Relaxed structures from a DFT study of B on C's site next to N on C's site in SiC (F-43m)

They can include metastable forms and reference structures, such as a clean host or a free molecule. Learned potentials proposed many of the starting structures, and made any amorphous part.

A periodic cell (BC126NSi128, charge +1, net moment 1 μB), relaxed in HSE06:
256
Lattice="-8.6979 8.6979 8.6979 8.6979 -8.6979 8.6979 8.6979 8.6979 -8.6979" pbc="T T T"
Si 8.615 6.538 -6.501
C 7.581 5.429 -5.421
C 9.788 7.599 -5.448
C 7.609 9.781 -5.442
Si 10.878 6.511 -4.351
Si 6.505 6.523 -4.337
Si 8.689 8.695 -4.349
C 7.608 3.261 -3.262
C 11.965 3.259 -3.259
C 5.425 5.435 -3.255
C 9.785 5.434 -3.265
C 3.26 7.613 -3.261
C 7.607 7.607 -3.264
C 5.435 9.786 -3.263
C 3.26 11.964 -3.258
Si 8.7 2.175 -2.176
Si 13.047 2.173 -2.172
Si 6.521 4.348 -2.175
Si 10.874 4.347 -2.176
Si 2.173 4.353 -2.173
Si 4.343 6.525 -2.17
Si 8.698 6.52 -2.176
Si 2.174 8.7 -2.171
Si 6.521 8.698 -2.174
Si 4.349 10.874 -2.172
Si 2.18 13.052 -2.169
C 7.614 1.09 -1.088
C 11.956 1.089 -1.087
C 1.087 3.262 -1.086
C 5.432 3.259 -1.087
C 9.785 3.264 -1.089
C 3.259 5.437 -1.085
C 7.609 5.435 -1.089
C 1.087 7.613 -1.085
C 5.435 7.61 -1.088
C 9.785 7.608 -1.09
C 3.262 9.788 -1.086
C 1.09 11.972 -1.075
Si 4.376 0.014 -0.006
Si 8.699 0.002 0
Si 13.035 0.004 0
Si 2.176 2.18 -0.003
Si 6.531 2.18 -0.001
Si 10.87 2.177 -0.001
Si 0.001 4.352 0.002
Si 4.348 4.35 0
Si 8.699 4.35 -0.002
Si 2.174 6.526 0.002
Si 6.523 6.522 -0.002
Si 10.872 6.521 -0.003
Si 0 8.7 0.003
Si 4.351 8.698 0.002
Si 8.698 8.696 -0.003
Si 2.18 10.874 0.012
C 3.284 -1.057 1.068
C 7.613 -1.086 1.088
C 11.955 -1.086 1.088
C 1.092 1.069 1.069
C 5.447 1.097 1.086
C 9.784 1.092 1.089
C 14.126 1.093 1.084
C -1.086 3.258 1.085
C 3.261 3.259 1.086
C 7.614 3.267 1.088
C 11.957 3.265 1.087
C 1.088 5.437 1.087
C 5.436 5.436 1.088
C 9.786 5.436 1.086
C -1.089 7.612 1.088
C 3.263 7.612 1.089
C 7.613 7.607 1.086
C 1.087 9.788 1.089
C 5.447 9.776 1.087
C 3.294 11.937 1.089
B 1.134 14.149 1.074
Si 8.698 -2.173 2.176
Si 13.038 -2.173 2.175
Si 2.18 -0.006 2.169
Si 6.528 0.003 2.174
Si 10.869 0.003 2.176
Si 15.204 0.014 2.173
Si -0.003 2.171 2.17
Si 4.351 2.174 2.172
Si 8.698 2.179 2.177
Si 13.04 2.18 2.175
Si -2.174 4.349 2.173
Si 2.173 4.349 2.172
Si 6.523 4.35 2.174
Si 10.871 4.352 2.174
Si 0.001 6.525 2.173
Si 4.35 6.523 2.175
Si 8.699 6.521 2.171
Si -2.177 8.698 2.175
Si 2.177 8.699 2.176
Si 6.529 8.692 2.173
Si 0.002 10.872 2.18
Si 4.367 10.859 2.178
Si 2.219 13.014 2.207
C 3.294 -3.264 3.284
C 7.611 -3.261 3.262
C 11.956 -3.262 3.263
C 5.437 -1.084 3.258
C 9.784 -1.084 3.264
C 14.132 -1.087 3.258
C 3.26 1.083 3.257
C 7.612 1.091 3.264
C 11.957 1.091 3.263
C 1.088 3.254 3.253
C 5.435 3.262 3.261
C 9.786 3.27 3.269
C -1.084 5.435 3.256
C 3.259 5.436 3.258
C 7.612 5.438 3.265
C -3.266 7.61 3.264
C 1.087 7.612 3.259
C 5.442 7.61 3.266
C -1.09 9.785 3.262
C 3.267 9.782 3.264
C 1.093 11.942 3.28
Si 8.698 -4.347 4.35
Si 6.525 -2.174 4.35
Si 4.349 -0.002 4.347
Si 13.042 0.003 4.35
Si -2.177 2.176 4.349
Si 2.174 2.171 4.345
Si 6.521 2.174 4.348
Si 0 4.347 4.344
Si 4.343 4.348 4.343
Si -4.347 4.351 4.349
Si -2.167 6.524 4.343
Si 2.172 6.524 4.346
Si 6.523 6.52 4.349
Si -4.348 8.703 4.347
Si 0.002 8.699 4.348
Si -2.176 10.873 4.348
Si 0.002 13.041 4.349
Si 4.367 -4.353 4.362
Si 13.04 -4.349 4.351
Si 10.87 -2.172 4.35
Si 8.696 0.003 4.351
Si 10.872 2.178 4.352
Si 8.695 4.353 4.352
Si 4.349 8.696 4.35
Si 2.178 10.863 4.358
C 7.614 -5.438 5.439
C 11.954 -5.438 5.439
C 5.447 -3.262 5.445
C 9.784 -3.26 5.438
C 3.261 -1.089 5.433
C 7.611 -1.085 5.437
C 1.087 1.081 5.43
C 5.435 1.088 5.435
C 9.785 1.094 5.442
C -1.086 3.259 5.432
C 3.259 3.26 5.432
C 7.609 3.268 5.44
C -3.251 5.438 5.426
C 1.086 5.434 5.432
C 5.428 5.439 5.431
C -5.445 7.61 5.446
C -1.084 7.611 5.433
C 3.258 7.61 5.434
C 7.623 7.616 5.449
C -3.263 9.785 5.436
C 1.088 9.78 5.441
C 5.438 9.784 5.437
C 9.79 5.454 5.454
Si 8.699 -6.516 6.523
Si 6.529 -4.348 6.529
Si 4.351 -2.176 6.523
Si 8.698 -2.172 6.525
Si 2.174 -0.004 6.521
Si 6.521 -0.001 6.523
Si -0.002 2.172 6.52
Si 4.345 2.173 6.52
Si 8.689 2.174 6.526
Si -2.17 4.349 6.52
Si 2.171 4.347 6.52
Si 6.506 4.351 6.509
Si -4.322 6.529 6.509
Si 0.001 6.523 6.521
Si 4.337 6.524 6.519
Si 8.688 6.519 6.512
Si -2.165 8.702 6.519
Si 2.171 8.696 6.525
Si 6.514 8.698 6.523
Si -4.348 10.874 6.518
C 5.442 -5.441 7.611
C 3.263 -3.263 7.609
C 7.613 -3.261 7.614
C 5.435 -1.087 7.611
C -1.087 1.086 7.608
C 3.26 1.086 7.608
C 7.607 1.09 7.614
C -3.261 3.265 7.607
C 1.086 3.259 7.607
C 5.434 3.265 7.61
C -1.085 5.435 7.609
C 3.257 5.435 7.609
C -5.414 5.455 7.58
C 7.595 5.459 7.599
C -3.251 7.616 7.605
C 1.086 7.609 7.612
C 5.424 7.615 7.606
C -5.445 9.775 7.611
Si 8.688 -8.687 8.702
Si 6.523 -6.524 8.701
Si 4.35 -4.35 8.698
Si 6.523 -2.173 8.699
Si 4.344 -0.004 8.696
Si -2.173 2.173 8.697
Si 2.172 2.173 8.695
Si 6.505 2.162 8.698
Si 0 4.347 8.697
Si 4.34 4.348 8.696
Si 8.616 4.326 8.683
Si -4.344 4.35 8.701
Si -2.168 6.524 8.697
Si 2.17 6.523 8.698
Si 6.495 6.529 8.692
Si -6.466 6.55 8.67
C 5.436 -3.262 9.785
C 3.259 -1.09 9.784
C 1.086 1.085 9.784
C 5.425 1.081 9.786
C 7.582 3.247 9.792
C -1.086 3.261 9.784
C 3.258 3.26 9.785
C -3.259 5.438 9.783
C 1.086 5.435 9.786
C 5.428 5.437 9.784
C 7.595 7.622 9.762
Si 4.348 -2.175 10.871
Si 2.173 -0.001 10.868
Si 0 2.173 10.87
Si 4.342 2.172 10.872
Si -2.172 4.348 10.873
Si 2.172 4.348 10.873
Si 6.502 4.343 10.878
Si -4.344 6.52 10.871
C 5.435 -5.436 11.958
C 3.261 -3.26 11.962
C 1.087 -1.089 11.959
C -1.084 1.084 11.961
C 3.257 1.085 11.961
C -3.253 3.258 11.963
C 1.085 3.259 11.962
C 5.424 3.258 11.964
Si 2.176 -2.172 13.04
Si 0.001 0 13.039
Si -2.17 2.172 13.049
Si 2.176 2.177 13.044
C 1.084 1.08 14.141
Si 2.189 0.023 15.198
N 1.093 -1.056 16.277
C -1.075 1.074 16.303

A periodic cell (BC126NSi128), relaxed in HSE06:
256
Lattice="-8.6979 8.6979 8.6979 8.6979 -8.6979 8.6979 8.6979 8.6979 -8.6979" pbc="T T T"
Si 8.682 6.531 -6.508
Si 6.524 8.697 -6.52
C 5.437 7.608 -5.438
C 9.786 7.599 -5.448
Si 8.697 4.349 -4.342
Si 6.522 6.526 -4.348
Si 4.348 8.699 -4.349
Si 8.694 8.697 -4.35
C 3.262 3.261 -3.261
C 7.612 3.264 -3.263
C 11.957 3.264 -3.265
C 5.438 5.436 -3.264
C 9.785 5.436 -3.262
C 3.262 7.611 -3.262
C 7.612 7.608 -3.263
C 5.437 9.783 -3.263
Si 8.701 2.178 -2.173
Si 13.046 2.175 -2.175
Si 2.175 4.349 -2.174
Si 6.523 4.349 -2.173
Si 10.873 4.35 -2.172
Si 4.349 6.525 -2.175
Si 8.698 6.524 -2.171
Si 2.174 8.7 -2.174
Si 6.523 8.699 -2.174
Si 4.349 10.879 -2.175
C 3.26 1.086 -1.086
C 7.618 1.096 -1.089
C 11.96 1.088 -1.088
C 1.087 3.262 -1.087
C 5.435 3.261 -1.088
C 9.787 3.264 -1.087
C 3.263 5.436 -1.089
C 7.61 5.436 -1.087
C 1.087 7.611 -1.088
C 5.436 7.612 -1.088
C 3.26 9.788 -1.086
B 3.248 14.125 -1.074
Si 8.697 0.001 -0.001
Si 13.046 -0.001 0
Si 2.175 2.176 -0.001
Si 6.523 2.173 -0.001
Si 10.873 2.175 0.002
Si -0.001 4.35 -0.001
Si 4.348 4.349 -0.002
Si 8.698 4.349 0.002
Si 2.176 6.524 -0.002
Si 6.522 6.525 0
Si 4.348 8.7 0
Si 2.173 10.87 0.001
C 3.244 -1.075 1.113
C 7.613 -1.086 1.088
C 1.084 1.093 1.09
C 5.432 1.086 1.089
C 9.785 1.087 1.086
C 14.137 1.083 1.086
C 3.261 3.262 1.087
C 7.608 3.261 1.086
C 11.961 3.26 1.088
C 1.089 5.437 1.085
C 5.433 5.436 1.084
C 9.785 5.436 1.088
C -1.088 7.61 1.086
C 3.262 7.611 1.087
C 7.609 7.611 1.087
C 1.086 9.781 1.088
C 5.434 9.786 1.089
C 3.25 11.949 1.106
C -1.076 11.973 1.092
N 1.055 14.134 1.119
C -1.076 16.297 1.086
Si 8.697 -2.174 2.175
Si 13.043 -2.174 2.174
Si 2.175 0.016 2.181
Si 6.523 -0.001 2.173
Si 10.871 -0.003 2.171
Si -0.002 2.18 2.176
Si 4.348 2.176 2.175
Si 8.697 2.174 2.173
Si 13.048 2.172 2.176
Si 2.175 4.35 2.175
Si 6.519 4.349 2.17
Si 10.873 4.349 2.178
Si -2.175 4.35 2.176
Si 0.002 6.522 2.172
Si 4.349 6.524 2.174
Si 8.696 6.524 2.174
Si -2.174 8.697 2.174
Si 2.175 8.694 2.176
Si 6.522 8.698 2.176
Si 0.001 10.865 2.173
Si 4.345 10.866 2.184
Si 2.184 13.035 2.179
C 1.082 11.973 3.25
C 3.246 14.139 3.245
C 7.619 -3.263 3.27
C 11.959 -3.262 3.262
C 5.434 -1.087 3.263
C 9.785 -1.087 3.263
C -1.087 1.086 3.26
C 3.259 1.095 3.269
C 7.609 1.087 3.262
C 11.959 1.078 3.254
C -3.261 3.26 3.26
C 1.087 3.264 3.263
C 5.435 3.262 3.262
C 9.782 3.259 3.258
C -1.082 5.437 3.256
C 3.263 5.437 3.264
C 7.602 5.435 3.253
C -3.26 7.614 3.259
C 1.088 7.61 3.262
C 5.435 7.61 3.263
C -1.086 9.788 3.26
C 3.26 9.778 3.269
C -3.261 11.962 3.26
C -1.081 14.131 3.255
Si 13.045 -4.349 4.349
Si 6.524 -2.175 4.347
Si 10.872 -2.173 4.35
Si 4.349 0.001 4.348
Si 8.696 0 4.35
Si 6.522 2.174 4.348
Si 10.873 2.167 4.34
Si -0.002 4.35 4.349
Si 8.69 4.35 4.338
Si -2.171 6.522 4.345
Si 6.525 6.523 4.348
Si 0 8.697 4.348
Si -2.175 10.873 4.349
Si 2.177 10.873 4.347
Si 4.347 13.044 4.343
Si 8.701 -4.349 4.353
Si 2.173 -2.175 4.352
Si -2.176 2.176 4.35
Si 2.174 2.18 4.352
Si -4.35 4.349 4.355
Si 4.351 4.349 4.351
Si 2.174 6.522 4.351
Si 4.349 8.694 4.353
C 7.61 -5.436 5.437
C 5.43 -3.261 5.43
C 9.787 -3.262 5.439
C 3.26 -1.088 5.433
C 7.609 -1.088 5.437
C 1.088 1.083 5.432
C 5.434 1.087 5.437
C 9.782 1.088 5.438
C 11.955 3.239 5.414
C -1.086 3.26 5.435
C 3.262 3.265 5.44
C 7.608 3.26 5.436
C -3.247 5.439 5.421
C 1.086 5.437 5.437
C 5.442 5.437 5.442
C 9.762 5.433 5.412
C -1.085 7.614 5.434
C 3.262 7.609 5.439
C 7.609 7.611 5.438
C -3.259 9.789 5.433
C 1.087 9.791 5.432
C 5.435 9.785 5.437
Si 8.697 -6.522 6.524
Si 6.52 -4.349 6.521
Si 4.347 -2.176 6.523
Si 8.698 -2.174 6.523
Si 2.174 -0.001 6.524
Si 6.519 -0.004 6.523
Si -0.002 2.173 6.522
Si 4.349 2.175 6.524
Si 8.687 2.168 6.527
Si -2.181 4.349 6.524
Si 2.172 4.35 6.524
Si 6.529 4.346 6.525
Si 10.857 4.335 6.501
Si -4.341 6.541 6.515
Si -0.004 6.524 6.523
Si 4.349 6.522 6.525
Si 8.706 6.524 6.516
Si -6.521 8.692 6.523
Si -2.168 8.705 6.525
Si 2.174 8.699 6.523
Si 6.524 8.699 6.523
Si -4.349 10.87 6.523
C 7.602 -7.603 7.613
C 5.432 -5.433 7.61
C 3.261 -3.262 7.611
C 7.608 -3.261 7.609
C 1.09 -1.09 7.611
C 5.433 -1.089 7.61
C -1.08 1.078 7.611
C 3.262 1.088 7.61
C 7.603 1.081 7.611
C -3.24 3.239 7.615
C 1.086 3.261 7.609
C 5.439 3.264 7.612
C 9.765 3.251 7.622
C -1.089 5.436 7.611
C 3.261 5.436 7.61
C 7.627 5.441 7.626
C -3.242 7.633 7.609
C 1.086 7.612 7.609
C 5.438 7.609 7.612
C 9.758 7.623 7.628
Si 8.691 -8.682 8.697
Si 6.52 -6.518 8.698
Si 4.348 -4.348 8.7
Si 2.176 -2.175 8.7
Si 6.521 -2.176 8.698
Si 0.003 -0.003 8.698
Si 4.349 0.001 8.698
Si 8.696 -0.003 8.697
Si -2.167 2.167 8.697
Si 2.172 2.175 8.697
Si 6.525 2.175 8.694
Si -4.327 4.335 8.713
Si -0.004 4.349 8.697
Si 4.346 4.35 8.696
Si 8.693 4.337 8.688
Si -2.178 6.525 8.698
Si 2.172 6.523 8.696
Si 6.52 6.523 8.698
Si -6.521 6.553 8.695
Si -4.349 8.692 8.695
C 7.609 -5.434 9.785
C 5.435 -3.261 9.786
C 3.263 -1.086 9.786
C 1.088 1.087 9.785
C 5.44 1.093 9.785
C -1.084 3.258 9.788
C 3.261 3.265 9.782
C -3.238 5.433 9.808
C 1.086 5.436 9.785
C 5.436 5.437 9.785
C 3.261 7.608 9.782
Si 4.349 -2.174 10.876
Si 2.175 0.001 10.873
Si 0.001 2.174 10.873
Si 4.347 2.178 10.869
Si 2.172 4.349 10.872
Si 6.516 4.35 10.872
Si -2.164 4.35 10.88
Si -4.342 6.524 10.864
C 3.261 -3.262 11.961
C 1.086 -1.086 11.957
C -1.088 1.087 11.961
C 3.263 1.096 11.952
C -3.262 3.26 11.961
C 1.088 3.261 11.962
Si 2.174 -2.173 13.05
Si 0.001 -0.001 13.047
Si 4.347 0.007 13.04
Si -2.174 2.174 13.048
Si 2.175 2.173 13.047
C 3.262 -1.065 14.114
C 1.085 1.086 14.138

A periodic cell (BC126NSi128, charge +1, net moment 1 μB), relaxed in DD-r2SCAN (15.3% exact exchange):
256
Lattice="-8.6886 8.6886 8.6886 8.6886 -8.6886 8.6886 8.6886 8.6886 -8.6886" pbc="T T T"
Si 8.606 6.531 -6.493
C 7.574 5.423 -5.415
C 9.777 7.59 -5.442
C 7.601 9.771 -5.436
Si 6.498 6.516 -4.332
Si 10.867 6.504 -4.345
Si 8.68 8.686 -4.344
C 7.6 3.258 -3.258
C 11.952 3.255 -3.255
C 5.42 5.429 -3.252
C 9.774 5.428 -3.261
C 3.256 7.605 -3.257
C 7.599 7.599 -3.26
C 5.429 9.775 -3.259
C 3.257 11.952 -3.254
Si 8.69 2.173 -2.173
Si 13.033 2.171 -2.169
Si 2.171 4.348 -2.17
Si 6.514 4.343 -2.172
Si 10.863 4.342 -2.173
Si 4.339 6.518 -2.168
Si 8.688 6.513 -2.173
Si 2.172 8.691 -2.168
Si 6.514 8.689 -2.171
Si 4.344 10.862 -2.169
Si 2.178 13.038 -2.166
C 7.606 1.089 -1.086
C 11.943 1.088 -1.085
C 1.086 3.258 -1.084
C 5.427 3.255 -1.085
C 9.775 3.26 -1.087
C 3.256 5.431 -1.083
C 7.601 5.429 -1.087
C 1.086 7.605 -1.083
C 5.43 7.602 -1.086
C 9.774 7.6 -1.088
C 3.258 9.777 -1.084
C 1.089 11.959 -1.073
Si 4.371 0.013 -0.005
Si 8.69 0.002 0.001
Si 13.022 0.004 0
Si 2.174 2.178 -0.003
Si 6.524 2.178 -0.001
Si 10.858 2.175 0
Si 0.001 4.348 0.002
Si 4.344 4.345 0
Si 8.69 4.346 -0.002
Si 2.172 6.519 0.003
Si 6.516 6.515 -0.001
Si 10.861 6.514 -0.002
Si 0 8.69 0.004
Si 4.347 8.689 0.002
Si 8.689 8.686 -0.002
Si 2.178 10.862 0.013
C 3.28 -1.056 1.067
C 7.604 -1.085 1.087
C 11.942 -1.085 1.087
C 1.09 1.068 1.069
C 5.44 1.095 1.085
C 9.774 1.09 1.089
C 14.111 1.091 1.084
C -1.084 3.254 1.085
C 3.257 3.255 1.085
C 7.605 3.263 1.087
C 11.944 3.261 1.087
C 1.087 5.431 1.086
C 5.43 5.43 1.087
C 9.775 5.43 1.086
C -1.088 7.604 1.088
C 3.26 7.604 1.088
C 7.605 7.599 1.086
C 1.086 9.778 1.089
C 5.442 9.766 1.087
C 3.29 11.924 1.089
B 1.134 14.133 1.073
Si 8.689 -2.171 2.174
Si 13.024 -2.171 2.173
Si 2.178 -0.006 2.167
Si 6.521 0.003 2.172
Si 10.857 0.003 2.174
Si 15.188 0.014 2.171
Si -0.003 2.169 2.169
Si 4.346 2.172 2.171
Si 8.689 2.177 2.175
Si 13.027 2.177 2.174
Si -2.172 4.345 2.172
Si 2.171 4.344 2.17
Si 6.516 4.345 2.172
Si 10.86 4.347 2.172
Si 0.001 6.518 2.171
Si 4.345 6.516 2.173
Si 8.689 6.514 2.169
Si -2.175 8.689 2.174
Si 2.174 8.69 2.175
Si 6.522 8.683 2.171
Si 4.362 10.848 2.177
Si 0.002 10.86 2.179
Si 2.217 12.999 2.206
C 3.29 -3.26 3.281
C 7.603 -3.258 3.26
C 11.943 -3.258 3.26
C 5.432 -1.083 3.255
C 9.774 -1.083 3.261
C 14.116 -1.085 3.255
C 3.257 1.082 3.254
C 7.604 1.09 3.261
C 11.944 1.09 3.26
C -3.259 3.258 3.258
C 1.086 3.251 3.251
C 5.43 3.259 3.258
C 9.775 3.266 3.266
C -1.083 5.429 3.254
C 3.256 5.43 3.255
C 7.604 5.432 3.262
C -3.262 7.602 3.261
C 1.086 7.604 3.257
C 5.436 7.602 3.263
C -1.089 9.775 3.259
C 3.264 9.771 3.261
C 1.091 11.928 3.277
Si 8.689 -4.343 4.346
Si 13.026 -4.344 4.347
Si 6.518 -2.172 4.346
Si 10.858 -2.17 4.346
Si 4.344 -0.003 4.343
Si 8.687 0.003 4.347
Si 13.028 0.003 4.346
Si -2.174 2.173 4.345
Si 2.171 2.168 4.341
Si 6.514 2.172 4.343
Si 10.86 2.176 4.348
Si -4.342 4.346 4.345
Si 0 4.342 4.34
Si 4.338 4.343 4.339
Si 8.686 4.348 4.348
Si -2.165 6.517 4.339
Si 2.169 6.517 4.342
Si 6.516 6.513 4.345
Si -4.343 8.694 4.343
Si 0.002 8.689 4.344
Si 4.344 8.686 4.346
Si -2.173 10.861 4.344
Si 0.002 13.027 4.345
Si 4.362 -4.349 4.358
Si 2.175 10.851 4.354
C 7.606 -5.432 5.434
C 11.942 -5.432 5.433
C 5.442 -3.259 5.439
C 9.774 -3.257 5.432
C 3.258 -1.088 5.428
C 7.603 -1.084 5.432
C 1.086 1.08 5.424
C 5.429 1.087 5.43
C 9.774 1.092 5.437
C -1.085 3.256 5.427
C 3.255 3.256 5.427
C 7.601 3.264 5.435
C -3.248 5.432 5.421
C 1.085 5.428 5.426
C 5.422 5.433 5.426
C 9.779 5.448 5.449
C -5.439 7.603 5.441
C -1.083 7.603 5.428
C 3.255 7.602 5.429
C 7.615 7.607 5.444
C -3.259 9.774 5.431
C 1.087 9.769 5.436
C 5.433 9.773 5.432
Si 8.69 -6.509 6.517
Si 6.522 -4.343 6.522
Si 4.347 -2.174 6.517
Si 8.689 -2.17 6.519
Si 2.172 -0.004 6.514
Si 6.514 -0.001 6.516
Si -0.002 2.17 6.514
Si 4.34 2.171 6.513
Si 8.68 2.172 6.52
Si -2.168 4.344 6.514
Si 2.169 4.342 6.514
Si 6.499 4.346 6.503
Si -4.318 6.522 6.503
Si 0.001 6.516 6.515
Si 4.333 6.517 6.513
Si 8.678 6.511 6.505
Si -2.163 8.692 6.513
Si 2.169 8.686 6.519
Si 6.507 8.688 6.517
Si -4.343 10.863 6.512
C 5.436 -5.435 7.604
C 3.26 -3.26 7.601
C 7.605 -3.257 7.607
C 5.43 -1.086 7.603
C -1.086 1.085 7.6
C 3.256 1.085 7.601
C 7.599 1.088 7.606
C -3.257 3.261 7.6
C 1.085 3.255 7.6
C 5.428 3.262 7.602
C -5.408 5.449 7.573
C -1.084 5.43 7.601
C 3.254 5.429 7.601
C 7.588 5.453 7.591
C -3.247 7.608 7.598
C 1.085 7.601 7.605
C 5.418 7.607 7.598
C -5.439 9.764 7.603
Si 8.678 -8.677 8.694
Si 6.516 -6.517 8.692
Si 4.345 -4.345 8.689
Si 6.516 -2.171 8.69
Si 4.339 -0.004 8.687
Si -2.17 2.171 8.689
Si 2.17 2.17 8.687
Si 6.498 2.16 8.689
Si -4.338 4.345 8.692
Si 0 4.343 8.688
Si 4.335 4.344 8.687
Si 8.607 4.321 8.674
Si -6.458 6.543 8.662
Si -2.165 6.517 8.688
Si 2.168 6.516 8.69
Si 6.488 6.523 8.683
C 5.43 -3.259 9.775
C 3.256 -1.089 9.774
C 1.085 1.084 9.774
C 5.42 1.08 9.776
C 7.574 3.244 9.782
C -1.085 3.257 9.775
C 3.254 3.257 9.775
C -3.255 5.432 9.773
C 1.085 5.429 9.777
C 5.423 5.432 9.774
C 7.587 7.614 9.752
Si 4.344 -2.172 10.86
Si 2.171 -0.001 10.857
Si 0 2.171 10.859
Si 4.338 2.17 10.861
Si -2.169 4.343 10.863
Si 2.17 4.343 10.862
Si 6.495 4.339 10.867
Si -4.338 6.513 10.86
C 1.086 -1.087 11.947
C -1.083 1.083 11.949
C 3.253 1.084 11.948
C 3.257 -3.257 11.95
C -3.249 3.254 11.951
C 1.084 3.255 11.95
C 5.419 3.254 11.951
Si 2.174 -2.169 13.027
Si 0.001 0 13.026
Si -2.168 2.17 13.035
Si 2.174 2.174 13.031
C 1.083 1.079 14.126
Si 2.187 0.023 15.182
N 1.092 -1.055 16.26
C -1.074 1.073 16.287
